Relaxed structures from a DFT study of Ni on Au's site in Au (Fm-3m)

They can include metastable forms and reference structures, such as a clean host or a free molecule. Learned potentials proposed many of the starting structures, and made any amorphous part.

A periodic cell (Au215Ni), relaxed in r2SCAN:
216
Lattice="0 12.3734 12.3734 12.3734 0 12.3734 12.3734 12.3734 0" pbc="T T T"
Ni 0 0 0
Au 2.014 2.014 0
Au 4.11 4.11 0
Au 6.187 6.187 0
Au 8.263 8.263 0
Au 10.36 10.36 0
Au 2.014 0 2.014
Au 0 2.014 2.014
Au 12.373 10.36 2.014
Au 10.36 12.373 2.014
Au 4.111 2.054 2.054
Au 2.054 4.111 2.054
Au 6.182 4.123 2.061
Au 4.123 6.182 2.061
Au 8.25 6.191 2.061
Au 6.191 8.25 2.061
Au 10.319 8.263 2.054
Au 8.263 10.319 2.054
Au 4.11 0 4.11
Au 2.054 2.054 4.111
Au 6.182 2.061 4.123
Au 0 4.11 4.11
Au 4.121 4.121 4.121
Au 8.248 4.125 4.125
Au 2.061 6.182 4.123
Au 6.187 6.187 4.124
Au 10.313 6.191 4.123
Au 4.125 8.248 4.125
Au 8.253 8.253 4.121
Au 12.373 8.263 4.11
Au 6.191 10.313 4.123
Au 10.319 10.319 4.111
Au 14.428 10.319 4.111
Au 8.263 12.373 4.11
Au 12.373 12.373 4.135
Au 10.319 14.428 4.111
Au 6.187 0 6.187
Au 4.123 2.061 6.182
Au 8.25 2.061 6.191
Au 2.061 4.123 6.182
Au 6.187 4.124 6.187
Au 10.313 4.123 6.191
Au 0 6.187 6.187
Au 4.124 6.187 6.187
Au 8.25 6.187 6.187
Au 12.373 6.187 6.187
Au 6.187 8.25 6.187
Au 2.061 8.25 6.191
Au 10.313 8.25 6.182
Au 14.434 8.25 6.182
Au 4.123 10.313 6.191
Au 8.25 10.313 6.182
Au 12.373 10.309 6.186
Au 16.497 10.313 6.182
Au 6.187 12.373 6.187
Au 10.309 12.373 6.186
Au 14.438 12.373 6.186
Au 8.25 14.434 6.182
Au 12.373 14.438 6.186
Au 10.313 16.497 6.182
Au 4.125 4.125 8.248
Au 6.187 6.187 8.25
Au 8.248 8.248 8.248
Au 12.373 8.247 8.247
Au 16.498 8.248 8.248
Au 10.31 10.31 8.248
Au 14.436 10.31 8.248
Au 8.247 12.373 8.247
Au 12.373 12.373 8.248
Au 16.5 12.373 8.247
Au 10.31 14.436 8.248
Au 14.436 14.436 8.248
Au 8.248 16.498 8.248
Au 12.373 16.5 8.247
Au 8.263 0 8.263
Au 6.191 2.061 8.25
Au 10.319 2.054 8.263
Au 8.253 4.121 8.253
Au 12.373 4.11 8.263
Au 2.061 6.191 8.25
Au 10.313 6.182 8.25
Au 14.434 6.182 8.25
Au 0 8.263 8.263
Au 4.121 8.253 8.253
Au 2.054 10.319 8.263
Au 6.182 10.313 8.25
Au 18.565 10.313 8.25
Au 4.11 12.373 8.263
Au 6.182 14.434 8.25
Au 10.313 18.565 8.25
Au 8.263 2.054 10.319
Au 6.191 4.123 10.313
Au 10.319 4.111 10.319
Au 14.428 4.111 10.319
Au 4.123 6.191 10.313
Au 8.25 6.182 10.313
Au 12.373 6.186 10.309
Au 16.497 6.182 10.313
Au 10.31 8.248 10.31
Au 14.436 8.248 10.31
Au 2.054 8.263 10.319
Au 6.182 8.25 10.313
Au 18.565 8.25 10.313
Au 4.111 10.319 10.319
Au 8.248 10.31 10.31
Au 12.373 10.31 10.31
Au 16.499 10.31 10.31
Au 20.636 10.319 10.319
Au 6.186 12.373 10.309
Au 10.31 12.373 10.31
Au 14.436 12.373 10.31
Au 18.561 12.373 10.309
Au 4.111 14.428 10.319
Au 8.248 14.436 10.31
Au 12.373 14.436 10.31
Au 16.499 14.436 10.31
Au 6.182 16.497 10.313
Au 10.31 16.499 10.31
Au 14.436 16.499 10.31
Au 8.25 18.565 10.313
Au 12.373 18.561 10.309
Au 10.319 20.636 10.319
Au 10.36 0 10.36
Au 12.373 2.014 10.36
Au 0 10.36 10.36
Au 2.014 12.373 10.36
Au 10.36 2.014 12.373
Au 8.263 4.11 12.373
Au 12.373 4.135 12.373
Au 6.187 6.187 12.373
Au 10.309 6.186 12.373
Au 14.438 6.186 12.373
Au 8.247 8.247 12.373
Au 12.373 8.248 12.373
Au 16.5 8.247 12.373
Au 4.11 8.263 12.373
Au 6.186 10.309 12.373
Au 10.31 10.31 12.373
Au 14.436 10.31 12.373
Au 18.561 10.309 12.373
Au 2.014 10.36 12.373
Au 4.135 12.373 12.373
Au 8.248 12.373 12.373
Au 12.373 12.373 12.373
Au 16.499 12.373 12.373
Au 20.612 12.373 12.373
Au 6.186 14.438 12.373
Au 10.31 14.436 12.373
Au 14.436 14.436 12.373
Au 18.561 14.438 12.373
Au 8.247 16.5 12.373
Au 12.373 16.499 12.373
Au 16.5 16.5 12.373
Au 10.309 18.561 12.373
Au 14.438 18.561 12.373
Au 12.373 20.612 12.373
Au 10.319 4.111 14.428
Au 8.25 6.182 14.434
Au 12.373 6.186 14.438
Au 10.31 8.248 14.436
Au 14.436 8.248 14.436
Au 6.182 8.25 14.434
Au 4.111 10.319 14.428
Au 8.248 10.31 14.436
Au 12.373 10.31 14.436
Au 16.499 10.31 14.436
Au 6.186 12.373 14.438
Au 10.31 12.373 14.436
Au 14.436 12.373 14.436
Au 18.561 12.373 14.438
Au 8.248 14.436 14.436
Au 12.373 14.436 14.436
Au 16.499 14.436 14.436
Au 20.636 14.428 14.428
Au 10.31 16.499 14.436
Au 14.436 16.499 14.436
Au 18.565 16.497 14.434
Au 12.373 18.561 14.438
Au 16.497 18.565 14.434
Au 14.428 20.636 14.428
Au 10.313 6.182 16.497
Au 8.248 8.248 16.498
Au 12.373 8.247 16.5
Au 6.182 10.313 16.497
Au 10.31 10.31 16.499
Au 14.436 10.31 16.499
Au 8.247 12.373 16.5
Au 12.373 12.373 16.499
Au 16.5 12.373 16.5
Au 10.31 14.436 16.499
Au 14.436 14.436 16.499
Au 18.565 14.434 16.497
Au 12.373 16.5 16.5
Au 16.498 16.498 16.498
Au 20.626 16.494 16.494
Au 14.434 18.565 16.497
Au 18.56 18.56 16.497
Au 16.494 20.626 16.494
Au 10.313 8.25 18.565
Au 8.25 10.313 18.565
Au 12.373 10.309 18.561
Au 10.309 12.373 18.561
Au 14.438 12.373 18.561
Au 12.373 14.438 18.561
Au 16.497 14.434 18.565
Au 14.434 16.497 18.565
Au 18.56 16.497 18.56
Au 16.497 18.56 18.56
Au 20.623 18.56 18.56
Au 18.56 20.623 18.56
Au 10.319 10.319 20.636
Au 12.373 12.373 20.612
Au 14.428 14.428 20.636
Au 16.494 16.494 20.626
Au 18.56 18.56 20.623
Au 20.626 20.626 20.626
